Relaxed point defects in NaGeSiN3 (Cm)

Each is one defect in a periodic cell, named by the atoms that it adds and removes. Nearby atoms may have rearranged, and its site needn't be the most stable one. Unless it was free, the lattice is the bulk crystal's, which may come from another functional.

One N vacancy (Ge12N35Na12Si12, charge +3), loosely relaxed in r2SCAN:
71
Lattice="0 -9.6572 0 8.4464 -4.8286 0.0087 -0.0419 0 9.9968" pbc="T T T"
Na 0.809 -9.655 0.002
Na 6.414 -9.674 0.139
N 3.929 -9.665 0.231
N 1.187 -4.794 0.176
N 6.803 -4.818 0.169
N 4.984 -12.276 0.518
N 7.789 -11.839 0.504
N 7.793 -7.463 0.547
N 2.168 -2.176 0.535
N 4.989 -7.008 0.554
Ge 7.57 -11.319 2.33
Ge 7.581 -8.003 2.342
Ge 4.766 -3.181 2.313
Ge 1.968 -1.699 2.329
N 1.218 -9.687 2.448
Ge 4.763 -6.465 2.361
Na 4.656 -9.658 2.534
N 6.922 -9.665 2.534
Na 7.401 -4.865 2.483
Na 1.8 -4.81 2.495
N 4.065 -4.828 2.525
Ge 1.906 -8.122 2.715
N 6.41 -12.523 3.122
N 3.593 -11.642 3.143
N 0.773 -6.787 3.146
N 3.602 -7.685 3.173
N 6.378 -6.853 3.171
N 0.757 -2.811 3.168
Si 6.48 -12.881 4.828
Si 3.679 -11.29 4.853
Na 6.505 -9.649 4.897
Si 3.707 -8.038 4.903
Si 6.493 -6.469 4.871
Si 0.867 -6.421 4.876
Si 0.862 -3.192 4.869
Na 3.666 -4.812 4.964
Na 0.774 -9.731 5.075
N 4.012 -9.664 5.144
N 1.19 -4.814 5.147
N 6.807 -4.841 5.147
N 4.945 -12.331 5.517
N 7.742 -11.799 5.478
N 2.119 -7.52 5.522
N 2.124 -2.138 5.534
N 7.743 -7.531 5.56
N 4.943 -6.983 5.554
Ge 7.504 -11.347 7.257
Ge 1.917 -8.038 7.336
Ge 4.752 -6.422 7.328
Ge 4.723 -3.184 7.314
Ge 1.928 -1.626 7.336
Na 4.732 -9.694 7.353
Ge 7.567 -8.027 7.368
Na 1.825 -4.784 7.403
Na 7.417 -4.86 7.466
N 1.229 -9.652 7.635
N 4.047 -4.814 7.628
N 7.013 -9.702 7.833
N 6.375 -12.535 8.112
N 3.584 -11.599 8.13
N 3.572 -7.669 8.149
N 0.744 -6.788 8.073
N 0.761 -2.826 8.15
N 6.355 -6.856 8.173
Si 0.404 -6.111 9.574
Si 4.046 -8.15 9.688
Si 6.444 -12.878 9.813
Si 3.643 -11.317 9.832
Si 0.838 -3.144 9.844
Si 6.503 -6.431 9.852
Na 3.627 -4.814 9.992

One N vacancy (Ge12N35Na12Si12, charge -3), loosely relaxed in r2SCAN:
71
Lattice="0 -9.6572 0 8.4464 -4.8286 0.0087 -0.0419 0 9.9968" pbc="T T T"
Na 1.049 -9.661 0.015
Na 6.503 -9.661 0.008
Na 3.645 -4.835 0.007
N 3.987 -9.653 0.075
N 1.102 -4.826 0.079
N 6.856 -4.828 0.131
N 2.239 -7.342 0.437
N 2.228 -2.293 0.44
N 5.001 -12.3 0.527
N 7.798 -11.824 0.541
N 7.793 -7.499 0.536
N 5.004 -7.006 0.528
Ge 7.575 -11.27 2.349
Ge 7.581 -8.049 2.347
Ge 4.74 -6.502 2.34
Na 1.893 -4.846 2.294
Ge 4.721 -3.142 2.338
Na 4.506 -9.652 2.379
Na 7.624 -4.818 2.412
N 6.76 -9.659 2.519
Ge 1.723 -8.277 2.557
N 4.111 -4.824 2.582
Ge 1.663 -1.377 2.585
N 6.427 -12.542 3.13
N 3.537 -11.61 3.136
N 3.562 -7.686 3.145
N 6.442 -6.771 3.129
N 0.751 -6.622 3.185
N 0.76 -3.084 3.184
Si 6.483 -12.873 4.837
Si 3.631 -11.264 4.818
Si 3.638 -8.052 4.823
Si 6.49 -6.448 4.837
Si 0.837 -6.421 4.881
Si 0.838 -3.257 4.88
Na 6.427 -9.66 4.982
Na 3.583 -4.834 4.991
Na 0.84 -9.659 5.151
N 3.99 -9.659 5.23
N 6.783 -4.831 5.206
N 1.095 -4.839 5.372
N 4.941 -12.32 5.498
N 7.742 -11.848 5.54
N 7.744 -7.48 5.537
N 4.946 -6.997 5.5
N 2.145 -7.427 5.559
N 2.144 -2.242 5.562
Ge 7.552 -11.303 7.328
Ge 1.949 -7.988 7.336
Ge 7.554 -8.012 7.33
Ge 4.756 -6.477 7.301
Ge 4.752 -3.177 7.301
Ge 1.947 -1.668 7.335
Na 4.61 -9.652 7.505
Na 7.456 -4.825 7.536
N 1.283 -9.656 7.566
N 6.861 -9.658 7.58
Na 1.805 -4.828 7.585
N 4.079 -4.827 7.575
N 6.386 -12.505 8.147
N 3.609 -11.628 8.104
N 3.611 -7.681 8.104
N 0.726 -6.836 8.132
N 6.387 -6.809 8.147
N 0.73 -2.825 8.13
Si 3.636 -11.308 9.842
Si 3.64 -7.998 9.841
Si 0.874 -6.471 9.845
Si 0.875 -3.181 9.844
Si 6.492 -12.853 9.863
Si 6.495 -6.461 9.863

One N vacancy (Ge12N35Na12Si12, charge -1), loosely relaxed in r2SCAN:
71
Lattice="0 -9.6572 0 8.4464 -4.8286 0.0087 -0.0419 0 9.9968" pbc="T T T"
Na 6.439 -9.66 0.015
Na 3.687 -4.833 0.009
N 3.939 -9.655 0.127
N 1.163 -4.828 0.097
N 6.876 -4.829 0.166
N 4.986 -12.309 0.529
N 2.182 -7.402 0.52
N 4.987 -7.004 0.532
N 2.177 -2.248 0.523
N 7.792 -11.819 0.557
N 7.791 -7.497 0.557
Ge 4.776 -6.481 2.341
Na 1.927 -4.841 2.319
Ge 4.769 -3.167 2.338
Ge 7.551 -11.253 2.358
Na 4.473 -9.653 2.446
Ge 7.552 -8.069 2.358
Ge 1.814 -8.014 2.378
Na 7.637 -4.826 2.449
Ge 1.786 -1.649 2.381
N 6.724 -9.66 2.526
N 4.133 -4.825 2.579
N 6.438 -12.536 3.144
N 3.555 -11.682 3.143
N 6.442 -6.783 3.146
N 3.567 -7.62 3.15
N 0.749 -6.571 3.172
N 0.756 -3.115 3.169
Si 3.658 -11.296 4.822
Si 3.663 -8.017 4.825
Si 6.501 -12.866 4.852
Si 6.505 -6.451 4.853
Si 0.844 -6.4 4.88
Si 0.846 -3.268 4.879
Na 0.902 -9.659 5.038
Na 6.413 -9.66 4.992
Na 3.619 -4.833 4.99
N 3.94 -9.657 5.135
N 6.845 -4.83 5.171
N 1.16 -4.834 5.378
N 4.945 -12.323 5.522
N 7.745 -11.813 5.541
N 2.112 -7.492 5.511
N 7.749 -7.504 5.538
N 4.95 -6.992 5.527
N 2.109 -2.169 5.511
Ge 7.546 -11.296 7.34
Ge 1.925 -7.998 7.319
Ge 7.548 -8.018 7.338
Ge 4.751 -6.475 7.332
Ge 4.748 -3.179 7.331
Ge 1.924 -1.659 7.319
Na 4.582 -9.654 7.467
Na 7.448 -4.826 7.5
N 1.267 -9.657 7.561
N 6.848 -9.656 7.604
Na 1.817 -4.828 7.595
N 4.084 -4.827 7.598
N 3.566 -11.648 8.136
N 3.569 -7.665 8.135
N 0.729 -6.837 8.143
N 0.732 -2.825 8.143
N 6.385 -12.505 8.157
N 6.386 -6.81 8.158
Si 0.842 -6.458 9.846
Si 0.842 -3.199 9.846
Si 6.492 -12.857 9.867
Si 3.635 -11.301 9.859
Si 3.637 -8.01 9.856
Si 6.493 -6.458 9.868
Na 0.935 -9.659 9.966

One N vacancy (Ge12N35Na12Si12, charge +2, atomic moments summing to 0.6 μB), loosely relaxed in r2SCAN:
71
Lattice="0 -9.6572 0 8.4464 -4.8286 0.0087 -0.0419 0 9.9968" pbc="T T T"
Na 0.803 -9.704 0
Na 3.678 -4.842 0.003
Na 6.435 -9.645 0.069
N 3.987 -9.702 0.212
N 1.183 -4.812 0.185
N 6.81 -4.834 0.177
N 4.975 -12.316 0.52
N 7.761 -11.84 0.531
N 7.793 -7.479 0.544
N 2.167 -2.187 0.53
N 4.994 -7.017 0.576
Ge 1.986 -8.003 2.31
Ge 7.579 -8.001 2.349
Ge 4.764 -3.184 2.328
Ge 1.969 -1.67 2.324
Ge 7.576 -11.307 2.363
Ge 4.776 -6.46 2.38
Na 4.637 -9.651 2.543
N 6.904 -9.656 2.549
N 1.287 -9.649 2.487
Na 1.801 -4.807 2.518
N 4.067 -4.826 2.546
Na 7.457 -4.84 2.494
N 6.405 -12.516 3.138
N 3.592 -11.646 3.148
N 0.78 -6.827 3.128
N 3.596 -7.655 3.168
N 6.404 -6.823 3.175
N 0.762 -2.8 3.161
Si 6.486 -12.877 4.842
Si 0.878 -6.451 4.842
Si 3.676 -11.288 4.854
Si 3.67 -8.033 4.874
Si 6.497 -6.462 4.878
Si 0.862 -3.194 4.86
Na 0.85 -9.64 4.98
Na 6.481 -9.643 4.953
Na 3.666 -4.833 4.978
N 3.983 -9.659 5.145
N 1.181 -4.824 5.116
N 6.809 -4.836 5.162
N 4.946 -12.326 5.524
N 7.756 -11.815 5.494
N 2.126 -2.153 5.535
N 2.129 -7.489 5.556
N 7.754 -7.515 5.553
N 4.943 -7.001 5.557
Ge 7.502 -11.324 7.275
Ge 1.916 -8.024 7.346
Ge 7.551 -8.026 7.35
Ge 4.739 -6.449 7.343
Ge 4.729 -3.19 7.319
Ge 1.922 -1.638 7.331
Na 4.64 -9.651 7.408
Na 1.813 -4.813 7.395
Na 7.438 -4.853 7.453
N 1.247 -9.654 7.646
N 4.047 -4.824 7.619
N 6.909 -9.679 7.697
N 6.38 -12.533 8.124
N 3.574 -11.624 8.133
N 0.727 -6.799 8.115
N 0.754 -2.849 8.146
N 3.54 -7.648 8.21
N 6.364 -6.838 8.166
Si 0.518 -6.23 9.684
Si 6.442 -12.892 9.823
Si 3.65 -11.335 9.834
Si 3.886 -8.118 9.812
Si 0.838 -3.164 9.844
Si 6.491 -6.45 9.854

One N vacancy (Ge12N35Na12Si12, charge -2, atomic moments summing to 0.4 μB), relaxed in r2SCAN:
71
Lattice="0 -9.6572 0 8.4464 -4.8286 0.0087 -0.0419 0 9.9968" pbc="T T T"
Na 6.453 -9.658 0.018
Na 3.69 -4.836 0.011
N 3.956 -9.653 0.117
N 1.157 -4.825 0.092
N 6.854 -4.827 0.145
N 4.991 -12.304 0.53
N 7.79 -11.808 0.545
N 7.787 -7.508 0.543
N 2.204 -7.384 0.508
N 4.996 -7.008 0.531
N 2.192 -2.251 0.517
Ge 4.763 -6.495 2.344
Na 1.918 -4.843 2.316
Ge 4.755 -3.16 2.342
Ge 7.562 -11.259 2.355
Na 4.479 -9.655 2.438
Ge 1.746 -8.142 2.42
Ge 7.565 -8.061 2.353
Na 7.635 -4.825 2.428
Ge 1.721 -1.524 2.436
N 6.738 -9.659 2.525
N 4.13 -4.828 2.578
N 6.439 -12.539 3.141
N 3.547 -11.664 3.134
N 3.557 -7.648 3.136
N 6.448 -6.778 3.14
N 0.751 -6.595 3.176
N 0.759 -3.097 3.173
Si 6.496 -12.868 4.848
Si 3.646 -11.282 4.812
Si 3.648 -8.036 4.811
Si 6.499 -6.451 4.846
Si 0.844 -6.41 4.878
Si 0.844 -3.262 4.877
Na 6.423 -9.66 4.989
Na 3.606 -4.832 4.986
Na 0.894 -9.658 5.065
N 3.97 -9.659 5.176
N 6.821 -4.831 5.185
N 1.133 -4.835 5.374
N 4.943 -12.32 5.513
N 7.747 -11.827 5.543
N 2.128 -7.463 5.532
N 7.748 -7.494 5.541
N 4.946 -6.996 5.511
N 2.125 -2.199 5.533
Ge 7.552 -11.299 7.339
Ge 1.938 -7.992 7.325
Ge 7.554 -8.015 7.339
Ge 4.752 -6.479 7.317
Ge 4.749 -3.176 7.32
Ge 1.936 -1.661 7.325
Na 4.592 -9.656 7.484
Na 7.451 -4.825 7.503
N 1.274 -9.654 7.556
N 6.856 -9.657 7.599
Na 1.815 -4.826 7.593
N 4.082 -4.828 7.585
N 3.579 -11.643 8.135
N 3.586 -7.672 8.13
N 0.733 -6.835 8.145
N 0.736 -2.822 8.144
N 6.386 -12.505 8.153
N 6.387 -6.808 8.152
Si 6.49 -12.852 9.866
Si 3.632 -11.302 9.864
Si 3.636 -8.005 9.859
Si 0.86 -6.462 9.852
Si 6.491 -6.46 9.866
Si 0.859 -3.189 9.853
Na 0.935 -9.656 9.965

One N vacancy (Ge12N35Na12Si12, charge -4, atomic moments summing to 0.5 μB), loosely relaxed in r2SCAN:
71
Lattice="0 -9.6572 0 8.4464 -4.8286 0.0087 -0.0419 0 9.9968" pbc="T T T"
Na 1.043 -9.669 0.022
N 4.025 -9.657 0.031
Na 6.507 -9.656 0.016
Na 3.657 -4.838 0.017
N 1.112 -4.83 0.071
N 6.833 -4.828 0.106
N 2.227 -7.376 0.401
N 2.224 -2.28 0.4
N 4.998 -12.3 0.531
N 7.792 -11.814 0.541
N 7.792 -7.505 0.533
N 4.999 -7.011 0.527
Na 1.921 -4.836 2.283
Ge 7.595 -11.26 2.365
Na 4.449 -9.664 2.368
Ge 7.603 -8.046 2.36
Ge 4.739 -6.524 2.351
Na 7.496 -4.82 2.392
Ge 4.732 -3.136 2.352
N 6.747 -9.652 2.494
Ge 1.656 -8.46 2.585
N 4.144 -4.83 2.563
Ge 1.641 -1.2 2.602
N 6.434 -12.523 3.147
N 6.444 -6.781 3.141
N 3.563 -11.652 3.167
N 3.572 -7.678 3.156
N 0.765 -6.573 3.189
N 0.777 -3.097 3.185
Si 6.49 -12.867 4.845
Si 3.645 -11.27 4.821
Si 3.645 -8.051 4.815
Si 6.492 -6.446 4.841
Si 0.845 -6.403 4.871
Si 0.848 -3.26 4.869
Na 6.42 -9.657 4.955
Na 3.598 -4.829 4.969
Na 0.801 -9.657 5.158
N 3.988 -9.66 5.238
N 6.753 -4.828 5.233
N 1.103 -4.831 5.412
N 4.954 -12.312 5.517
N 7.752 -11.847 5.544
N 7.753 -7.472 5.538
N 4.954 -7.003 5.509
N 2.147 -7.427 5.555
N 2.147 -2.233 5.56
Ge 7.555 -11.301 7.326
Ge 1.949 -7.985 7.331
Ge 7.557 -8.014 7.322
Ge 4.763 -6.479 7.3
Ge 4.761 -3.178 7.305
Ge 1.95 -1.67 7.334
Na 4.613 -9.654 7.506
N 1.282 -9.656 7.566
N 6.861 -9.657 7.574
Na 1.818 -4.828 7.601
N 4.089 -4.828 7.584
Na 7.451 -4.825 7.552
N 3.614 -11.631 8.094
N 3.614 -7.681 8.092
N 0.725 -6.833 8.128
N 0.729 -2.828 8.124
N 6.39 -12.498 8.154
N 6.39 -6.816 8.15
Si 3.637 -11.307 9.835
Si 3.639 -8.007 9.833
Si 0.876 -6.481 9.847
Si 0.877 -3.179 9.844
Si 6.491 -12.844 9.869
Si 6.491 -6.469 9.867

One Si vacancy (Ge12N36Na12Si11, charge -4), loosely relaxed in r2SCAN:
71
Lattice="0 -9.6572 0 8.4464 -4.8286 0.0087 -0.0419 0 9.9968" pbc="T T T"
Na 0.897 -9.63 0.017
Na 6.39 -9.58 0.073
Na 3.606 -4.883 0.082
N 3.958 -9.646 0.152
N 1.141 -4.815 0.212
N 6.841 -4.791 0.217
N 4.962 -12.299 0.511
N 7.73 -11.777 0.528
N 2.112 -7.459 0.471
N 7.807 -7.445 0.548
N 5.005 -7.012 0.491
N 2.168 -2.186 0.516
Ge 7.505 -11.273 2.337
Ge 7.558 -7.968 2.349
Ge 1.985 -7.947 2.329
Ge 4.748 -6.542 2.328
Ge 4.733 -3.213 2.305
Ge 1.954 -1.642 2.318
N 1.31 -9.635 2.463
N 6.828 -9.61 2.542
N 4.08 -4.861 2.466
Na 1.797 -4.838 2.539
Na 7.519 -4.772 2.567
Na 4.507 -9.619 2.902
N 6.342 -12.484 3.134
N 3.554 -7.618 3.079
N 0.669 -6.836 3.142
N 0.758 -2.821 3.137
N 3.535 -2.101 3.142
N 6.426 -6.753 3.157
Si 6.488 -12.89 4.837
Na 3.416 -5.701 4.753
Si 0.846 -3.208 4.844
Si 3.719 -11.491 4.898
Na 1.588 -9.528 4.885
Si 0.698 -6.457 4.873
Si 6.594 -6.344 4.894
Na 6.212 -9.332 5.025
N 7.162 -4.753 5.032
N 1.073 -4.83 5.059
N 4.033 -9.958 5.263
N 7.521 -11.633 5.504
N 4.872 -3.072 5.484
N 7.809 -7.469 5.556
N 1.877 -7.37 5.606
N 5.175 -6.8 5.633
N 2.128 -2.299 5.564
Ge 7.484 -11.246 7.338
Ge 1.917 -7.956 7.277
Ge 4.787 -6.447 7.328
Na 1.829 -4.86 7.317
Ge 4.706 -3.277 7.335
Ge 1.958 -1.63 7.301
Na 4.556 -9.598 7.386
Ge 7.561 -7.967 7.352
Na 7.537 -4.79 7.36
N 1.322 -9.646 7.674
N 6.852 -9.594 7.707
N 4.053 -4.862 7.837
N 6.369 -12.526 8.128
N 3.586 -11.657 8.135
N 3.568 -7.645 8.135
N 0.786 -2.864 8.144
N 0.676 -6.787 8.159
N 6.456 -6.732 8.185
Si 6.456 -12.846 9.843
Si 3.656 -11.273 9.827
Si 3.638 -8.011 9.827
Si 0.793 -6.429 9.839
Si 0.842 -3.197 9.846
Si 6.492 -6.412 9.868

One Si vacancy (Ge12N36Na12Si11, charge -3, atomic moments summing to 0.6 μB), loosely relaxed in r2SCAN:
71
Lattice="0 -9.6572 0 8.4464 -4.8286 0.0087 -0.0419 0 9.9968" pbc="T T T"
Na 0.886 -9.614 0.022
Na 6.424 -9.577 0.062
Na 3.625 -4.891 0.068
N 3.976 -9.64 0.166
N 1.155 -4.814 0.201
N 6.839 -4.786 0.211
N 4.952 -12.306 0.513
N 7.737 -11.777 0.528
N 2.116 -7.465 0.496
N 7.812 -7.44 0.547
N 5.003 -7.002 0.5
N 2.16 -2.168 0.507
Ge 7.529 -11.273 2.332
Ge 7.566 -7.963 2.345
Ge 4.752 -6.558 2.34
Ge 4.734 -3.227 2.302
Ge 1.929 -1.639 2.305
Ge 1.996 -7.965 2.359
N 1.286 -9.64 2.513
N 6.865 -9.61 2.542
N 4.081 -4.873 2.505
Na 1.801 -4.834 2.521
Na 7.478 -4.766 2.541
Na 4.575 -9.67 2.719
N 6.338 -12.462 3.134
N 3.595 -7.694 3.086
N 0.766 -2.832 3.137
N 3.523 -2.091 3.125
N 0.689 -6.829 3.151
N 6.433 -6.754 3.163
Na 3.405 -5.801 4.743
Si 6.49 -12.854 4.835
Si 3.68 -11.538 4.843
Si 0.858 -3.205 4.843
Na 1.102 -9.587 4.938
Si 0.722 -6.457 4.878
Si 6.572 -6.353 4.899
Na 6.37 -9.343 4.968
N 1.111 -4.824 5.094
N 7.091 -4.742 5.059
N 4.245 -10.026 5.254
N 7.542 -11.621 5.502
N 4.889 -2.948 5.511
N 2.116 -2.209 5.537
N 1.869 -7.456 5.572
N 7.831 -7.441 5.556
N 5.172 -6.857 5.645
Ge 7.493 -11.237 7.341
Ge 1.91 -7.952 7.278
Ge 7.555 -7.957 7.346
Ge 4.789 -6.445 7.331
Ge 1.938 -1.626 7.327
Na 4.581 -9.558 7.424
Na 1.825 -4.859 7.362
Na 7.495 -4.778 7.408
Ge 4.708 -3.248 7.353
N 1.301 -9.641 7.656
N 6.859 -9.587 7.694
N 4.056 -4.845 7.799
N 6.366 -12.501 8.137
N 3.587 -11.621 8.126
N 3.557 -7.63 8.143
N 0.784 -2.867 8.137
N 0.682 -6.789 8.16
N 6.451 -6.734 8.192
Si 6.457 -12.84 9.847
Si 3.655 -11.261 9.831
Si 3.639 -8.004 9.838
Si 0.804 -6.433 9.846
Si 0.843 -3.198 9.843
Si 6.491 -6.41 9.873

One Ge vacancy (Ge11N36Na12Si12, charge -4), loosely relaxed in r2SCAN:
71
Lattice="0 -9.6572 0 8.4464 -4.8286 0.0087 -0.0419 0 9.9968" pbc="T T T"
N 3.983 -9.652 0.044
Na 3.661 -4.913 0.033
Na 6.437 -9.641 0.053
N 1.132 -4.813 0.084
N 6.837 -4.803 0.14
Na 1.097 -9.43 0.329
N 2.226 -7.344 0.363
N 4.966 -12.303 0.527
N 7.767 -11.788 0.54
N 7.799 -7.484 0.547
N 5.024 -7.017 0.523
N 2.181 -2.239 0.522
Na 1.954 -5.21 2.295
Ge 4.758 -3.178 2.338
Ge 7.568 -11.254 2.39
Na 4.198 -9.595 2.397
Ge 7.56 -8.07 2.351
Ge 4.786 -6.534 2.364
Na 7.55 -4.725 2.443
Ge 1.839 -1.733 2.383
N 6.67 -9.643 2.489
N 4.153 -4.841 2.533
N 1.281 -9.783 2.616
N 6.522 -6.729 3.137
N 0.81 -3.186 3.127
N 6.376 -12.496 3.173
N 3.667 -7.606 3.197
N 0.645 -6.712 3.229
N 3.555 -2.064 3.168
Si 3.647 -11.283 4.834
Na 0.948 -9.495 4.836
Si 3.668 -8.01 4.789
Si 0.816 -6.434 4.846
Si 6.528 -6.434 4.844
Si 6.48 -12.855 4.866
Na 6.381 -9.639 4.94
Na 3.608 -4.924 4.94
Si 0.867 -3.288 4.86
N 3.94 -9.664 5.185
N 6.799 -4.813 5.223
N 1.145 -4.851 5.381
N 4.921 -12.328 5.539
N 2.136 -7.454 5.539
N 7.772 -7.503 5.518
N 5.005 -7.01 5.544
N 2.11 -2.186 5.518
N 7.71 -11.818 5.58
Ge 7.536 -11.279 7.344
Ge 1.951 -7.966 7.329
Ge 7.56 -8.004 7.325
Ge 4.787 -6.486 7.318
Ge 4.732 -3.191 7.334
Ge 1.911 -1.628 7.31
Na 4.58 -9.682 7.494
Na 7.495 -4.775 7.537
N 1.291 -9.629 7.604
N 6.84 -9.631 7.605
Na 1.82 -4.829 7.593
N 4.087 -4.845 7.607
N 3.541 -11.674 8.133
N 3.636 -7.695 8.085
N 0.712 -6.811 8.124
N 0.743 -2.822 8.131
N 6.358 -12.476 8.165
N 6.432 -6.772 8.15
Si 3.632 -11.286 9.845
Si 3.621 -7.985 9.842
Si 0.842 -3.187 9.844
Si 6.481 -12.828 9.874
Si 0.87 -6.475 9.851
Si 6.504 -6.44 9.872

One Ge vacancy (Ge11N36Na12Si12, charge -3, atomic moments summing to 0.7 μB), loosely relaxed in r2SCAN:
71
Lattice="0 -9.6572 0 8.4464 -4.8286 0.0087 -0.0419 0 9.9968" pbc="T T T"
Na 6.466 -9.642 0.037
Na 3.661 -4.91 0.023
N 3.989 -9.653 0.089
N 1.147 -4.815 0.111
N 6.832 -4.8 0.145
Na 1.005 -9.469 0.244
N 2.188 -7.403 0.382
N 4.958 -12.312 0.525
N 7.761 -11.786 0.536
N 7.804 -7.463 0.543
N 5.009 -7.012 0.531
N 2.177 -2.211 0.513
Ge 7.558 -8.043 2.336
Na 1.934 -5.222 2.333
Ge 4.767 -3.187 2.332
Ge 1.931 -1.807 2.344
Ge 7.601 -11.27 2.387
Na 4.444 -9.61 2.413
Ge 4.756 -6.541 2.368
Na 7.44 -4.707 2.444
N 6.754 -9.642 2.509
N 4.134 -4.837 2.557
N 1.137 -9.892 2.665
N 6.501 -6.731 3.131
N 0.804 -3.073 3.126
N 6.365 -12.467 3.174
N 3.586 -11.668 3.154
N 3.658 -7.668 3.175
N 0.667 -6.803 3.225
Si 3.671 -8.008 4.791
Si 0.824 -6.45 4.836
Si 6.52 -6.43 4.84
Si 6.482 -12.844 4.865
Si 3.659 -11.271 4.851
Na 0.913 -9.498 4.93
Si 0.868 -3.259 4.863
Na 6.412 -9.641 4.956
Na 3.618 -4.911 4.962
N 3.947 -9.657 5.19
N 6.808 -4.807 5.196
N 1.154 -4.842 5.302
N 4.917 -12.329 5.534
N 2.142 -7.453 5.548
N 7.773 -7.489 5.519
N 4.997 -6.999 5.54
N 2.113 -2.167 5.515
N 7.714 -11.81 5.578
Ge 7.537 -11.275 7.345
Ge 1.947 -7.96 7.341
Ge 7.557 -7.994 7.327
Ge 4.775 -6.487 7.321
Ge 4.73 -3.191 7.333
Ge 1.911 -1.619 7.315
Na 4.59 -9.671 7.488
Na 1.814 -4.829 7.546
Na 7.469 -4.773 7.52
N 1.274 -9.625 7.604
N 6.848 -9.625 7.601
N 4.079 -4.842 7.603
N 3.543 -11.662 8.132
N 3.629 -7.698 8.101
N 0.715 -6.794 8.126
N 6.422 -6.769 8.149
N 0.75 -2.827 8.13
N 6.354 -12.471 8.161
Si 3.651 -11.277 9.836
Si 0.836 -3.198 9.838
Si 6.477 -12.826 9.866
Si 3.609 -7.992 9.857
Si 0.869 -6.48 9.856
Si 6.489 -6.434 9.867

One interstitial N atom (Ge12N37Na12Si12, charge +1), loosely relaxed in r2SCAN:
73
Lattice="0 -9.6572 0 8.4464 -4.8286 0.0087 -0.0419 0 9.9968" pbc="T T T"
Na 0.876 -9.679 0.032
Na 3.662 -4.856 0.009
Na 6.425 -9.642 0.059
N 3.97 -9.675 0.18
N 1.177 -4.84 0.203
N 6.81 -4.836 0.171
N 4.956 -12.332 0.527
N 7.775 -11.825 0.522
N 2.143 -7.492 0.543
N 2.15 -2.193 0.539
N 7.785 -7.482 0.553
N 4.967 -7.027 0.563
Ge 7.597 -11.252 2.294
Ge 1.921 -8.019 2.33
Ge 7.591 -8.013 2.341
Ge 4.737 -3.181 2.321
Ge 1.929 -1.66 2.326
Ge 4.753 -6.509 2.362
Na 4.608 -9.687 2.487
Na 1.878 -4.832 2.504
Na 7.438 -4.805 2.493
N 1.26 -9.67 2.565
N 6.882 -9.637 2.612
N 4.15 -4.844 2.638
N 6.355 -12.367 3.13
N 3.55 -11.685 3.157
N 3.557 -7.687 3.17
N 6.394 -6.855 3.213
N 0.747 -6.823 3.151
N 0.765 -2.853 3.162
Si 6.489 -12.461 4.821
Si 0.898 -6.424 4.843
Si 0.903 -3.264 4.85
Si 3.619 -11.331 4.854
Na 1.009 -9.717 4.95
Si 3.585 -8.108 4.859
Si 6.426 -6.857 4.918
N 7.113 -4.43 4.867
Na 6.35 -9.65 5.041
Na 3.737 -4.862 5.021
N 3.886 -9.717 5.149
N 1.344 -4.846 5.112
N 4.942 -12.292 5.55
N 2.07 -7.54 5.537
N 7.75 -11.574 5.553
N 7.775 -7.679 5.567
N 4.893 -7.216 5.603
N 6.363 -5.218 5.552
N 2.106 -2.2 5.557
Ge 7.54 -11.264 7.407
Ge 7.548 -8.057 7.417
Ge 1.898 -8.026 7.353
Ge 4.716 -6.506 7.367
Ge 4.734 -3.213 7.353
Ge 1.914 -1.669 7.353
Na 4.562 -9.659 7.469
Na 1.809 -4.835 7.456
N 1.228 -9.679 7.586
N 4.038 -4.855 7.607
N 6.814 -9.66 7.713
Na 7.446 -4.845 7.662
N 6.386 -12.53 8.142
N 3.56 -11.661 8.152
N 3.535 -7.687 8.175
N 0.743 -6.805 8.154
N 6.37 -6.822 8.166
N 0.749 -2.874 8.168
Si 6.46 -12.869 9.861
Si 3.641 -11.296 9.855
Si 3.637 -8.052 9.872
Si 0.841 -6.455 9.86
Si 6.46 -6.464 9.879
Si 0.839 -3.222 9.872

One interstitial N atom (Ge12N37Na12Si12, charge +3), loosely relaxed in r2SCAN:
73
Lattice="0 -9.6572 0 8.4464 -4.8286 0.0087 -0.0419 0 9.9968" pbc="T T T"
Na 0.871 -9.678 0.001
Na 6.54 -9.666 0.007
N 6.761 -4.844 0.047
N 3.98 -9.671 0.108
N 1.018 -4.843 0.178
N 4.976 -12.316 0.532
N 2.169 -7.447 0.533
N 7.804 -7.436 0.546
N 4.976 -7.032 0.536
N 2.174 -2.246 0.535
N 7.804 -11.908 0.55
Na 3.203 -4.787 0.59
Ge 7.586 -11.31 2.332
Ge 1.928 -8.02 2.318
Ge 7.584 -8.027 2.33
Ge 1.932 -1.663 2.319
Na 4.64 -9.66 2.428
Ge 4.771 -6.491 2.353
Na 7.457 -4.845 2.407
Ge 4.778 -3.188 2.358
N 1.258 -9.671 2.533
N 6.892 -9.67 2.552
Na 1.75 -4.839 2.622
N 4.097 -4.839 2.649
N 6.424 -12.524 3.137
N 3.586 -11.638 3.12
N 3.58 -7.697 3.122
N 0.767 -6.831 3.147
N 6.415 -6.821 3.138
N 0.767 -2.85 3.146
Si 6.546 -12.884 4.822
Si 3.639 -11.262 4.801
Si 3.638 -8.076 4.802
Si 0.873 -6.464 4.84
Si 6.543 -6.457 4.823
Si 0.873 -3.219 4.839
Na 0.821 -9.676 4.943
Na 3.685 -4.836 4.943
Na 6.463 -9.677 4.951
N 3.984 -9.669 5.185
N 1.206 -4.841 5.178
N 6.774 -4.841 5.183
N 4.951 -12.318 5.47
N 7.779 -11.836 5.526
N 2.141 -7.501 5.519
N 7.777 -7.506 5.524
N 4.951 -7.024 5.471
N 2.142 -2.182 5.518
Ge 4.885 -12.407 7.258
Ge 7.635 -11.267 7.304
Ge 7.629 -8.076 7.301
Ge 1.887 -8.035 7.297
Ge 4.881 -6.92 7.257
Ge 1.885 -1.653 7.295
Na 4.563 -9.666 7.516
Na 1.895 -4.845 7.477
Na 7.442 -4.845 7.464
N 1.244 -9.672 7.61
N 6.844 -9.673 7.551
N 4.435 -4.842 7.83
N 6.439 -12.46 8.141
N 6.434 -6.888 8.144
N 0.789 -6.796 8.133
N 0.789 -2.896 8.129
N 3.526 -11.673 8.15
N 3.528 -7.667 8.151
N 4.541 -4.845 8.986
Si 0.817 -6.477 9.848
Si 0.815 -3.21 9.844
Si 6.478 -12.847 9.856
Si 3.641 -11.305 9.873
Si 3.639 -8.035 9.875
Si 6.474 -6.496 9.857
